Relaxed surfaces of Ir2GeP2Si (Pm)

Miller indices refer to the conventional cell with roughly a = 5.3 Å, b = 2.9 Å, c = 6.0 Å, beta = 89.0°. A slab's termination, or an adsorbate's site, needn't be the most stable one. Unless it was free, the lattice is the bulk crystal's, which may come from another functional.

A (110) slab (5 Ge, 10 Ir, 10 P and 5 Si atoms), relaxed in r2SCAN with the first 6 atoms held:
30
Lattice="6.0622 0 0 -0.0632 6.0646 0 0 0 25.3096" pbc="T T F"
Ge 3.79 0.942 12.241
P 5.239 3.988 12.234
Ir 2.937 3.311 12.6
Ir 0.018 0.132 12.68
Si 0.738 2.469 13.056
P 2.165 5.465 13.075
P 5.257 1.096 7.106
Ge 3.778 4.139 7.308
Ir 3.06 0.364 7.62
Ir 5.998 3.225 7.699
P 2.152 2.492 7.825
Si 0.73 5.603 7.841
P 5.231 2.6 9.711
Ge 3.721 5.636 9.749
Ir 2.927 1.981 10.027
Ir -0.029 4.821 10.169
Si 0.732 1.078 10.488
P 2.147 4.08 10.551
P 5.227 5.359 14.75
Ge 3.786 2.338 14.84
Ir 2.962 4.682 15.111
Ir 0.005 1.454 15.234
Si 0.737 3.834 15.519
P 2.219 0.77 15.608
P 5.33 0.889 17.489
Ge 3.873 3.9 17.541
Ir 3.02 0.212 17.623
Ir 0.177 3.083 17.617
Si 0.822 5.34 17.868
P 2.252 2.272 18.259

A (010) slab (10 Ge, 20 Ir, 20 P and 10 Si atoms), relaxed in r2SCAN:
60
Lattice="6.0622 0 0 -0.1263 10.6697 0 0 0 28.7415" pbc="T T F"
P 5.248 2.207 7.058
Ir 3.033 1.402 7.181
Si 0.815 0.601 7.367
Ge 3.704 10.131 8.371
P 2.148 3.034 8.475
P 2.008 8.428 8.576
Ir 5.987 3.73 8.657
Ge 3.767 4.797 8.736
Ir -0.012 9.432 8.724
Si 0.656 5.756 9.923
P 5.177 7.535 9.869
Ir 2.859 6.737 9.965
Ir 2.939 1.492 10.098
P 5.211 2.2 10.126
Si 0.727 0.498 10.15
P 2.062 8.392 11.435
Ge 3.626 10.16 11.414
P 2.174 3.132 11.516
Ir -0.033 3.96 11.517
Ge 3.738 4.892 11.534
Ir 5.919 9.203 11.497
Si 0.729 0.449 12.928
Ir 2.931 1.424 12.933
P 5.24 2.195 12.936
Si 0.668 5.819 12.916
Ir 2.868 6.774 12.919
P 5.161 7.523 12.922
Ge 3.656 10.185 14.332
P 2.154 3.098 14.374
Ir 6.01 3.927 14.381
Ge 3.719 4.85 14.41
P 2.091 8.433 14.367
Ir 5.947 9.262 14.36
Si 0.731 0.484 15.826
Ir 2.931 1.44 15.823
P 5.225 2.188 15.82
Si 0.665 5.784 15.813
Ir 2.868 6.759 15.808
P 5.177 7.53 15.806
Ir 5.982 3.868 17.244
P 2.111 8.467 17.226
Ir -0.096 9.295 17.225
Ge 3.675 10.226 17.208
P 2.125 3.057 17.307
Ge 3.689 4.825 17.327
Si 0.663 5.833 18.591
Ir 2.876 6.826 18.644
P 5.148 7.535 18.615
Si 0.72 0.421 18.819
Ir 2.922 1.402 18.777
P 5.24 2.2 18.873
Ir 0.051 4.097 20.017
Ge 3.704 10.132 20.006
Ir 5.924 9.065 20.085
P 2.071 3.093 20.165
P 2.085 8.368 20.266
Ge 3.767 4.797 20.37
Si 0.752 5.935 21.374
Ir 2.97 6.737 21.56
P 5.185 7.542 21.684

A (001) slab (3 Ge, 6 Ir, 6 P and 3 Si atoms), relaxed in r2SCAN with the first 8 atoms held:
18
Lattice="2.8843 0 0 0 5.3352 0 0 0 31.0243" pbc="T T F"
Ge 0 0.533 11.741
P 1.442 3.204 13.222
Ir 0 1.481 14.02
Si 1.442 4.948 14.762
P 0 2.339 16.22
Ir 1.442 4.018 16.972
Ge 0 0.605 17.803
P 1.442 3.275 19.284
P 1.442 3.165 7.133
Ir 0 1.525 8.081
Si 1.442 4.912 8.677
P 0 2.293 10.175
Ir 1.442 3.963 10.897
Ir 0 1.548 20.081
Si 1.442 5.041 20.791
P 0 2.394 22.314
Ir 1.442 4.132 22.877
Ge 0 0.676 23.984

A (101) slab (8 Ge, 16 Ir, 16 P and 8 Si atoms), relaxed in r2SCAN with the first 22 atoms held:
48
Lattice="5.7686 0 0 0 8.028 0 0 0 30.4341" pbc="T T F"
P 0 4.355 11.461
P 2.884 4.355 11.461
Si 1.442 7.166 12.475
Si 4.326 7.166 12.475
Ir 1.442 4.887 13.221
Ir 4.326 4.887 13.221
Ir 0 0.923 13.399
Ir 2.884 0.923 13.399
P 1.442 2.655 14.176
P 4.326 2.655 14.176
Ge 0 5.52 15.217
Ge 2.884 5.52 15.217
P 0 7.853 15.489
P 2.884 7.853 15.489
Si 1.442 2.636 16.504
Si 4.326 2.636 16.504
Ir 1.442 0.357 17.249
Ir 4.326 0.357 17.249
Ir 0 4.421 17.427
Ir 2.884 4.421 17.427
P 1.442 6.153 18.205
P 4.326 6.153 18.205
P 0 2.172 7.302
Ge 0 7.709 7.543
P 2.884 7.762 7.946
Si 1.421 3.66 8.632
Si 4.348 3.66 8.632
Ir 1.434 1.287 9.174
Ir 4.335 1.287 9.174
Ir 0 5.431 9.413
Ir 2.884 5.58 9.368
P 1.401 7.165 10.197
P 4.368 7.165 10.197
Ge 2.884 1.992 11.149
Ge 0 2 11.168
Ge 2.884 1.025 19.22
Ge 0 1.096 19.18
P 2.884 3.35 19.534
P 0 3.379 19.557
Si 1.343 6.192 20.523
Si 4.426 6.192 20.523
Ir 0 0.053 21.331
Ir 1.478 3.872 21.253
Ir 4.291 3.872 21.253
Ir 2.884 7.941 21.4
P 1.464 1.7 22.038
P 4.304 1.7 22.038
Ge 2.884 5.564 22.58
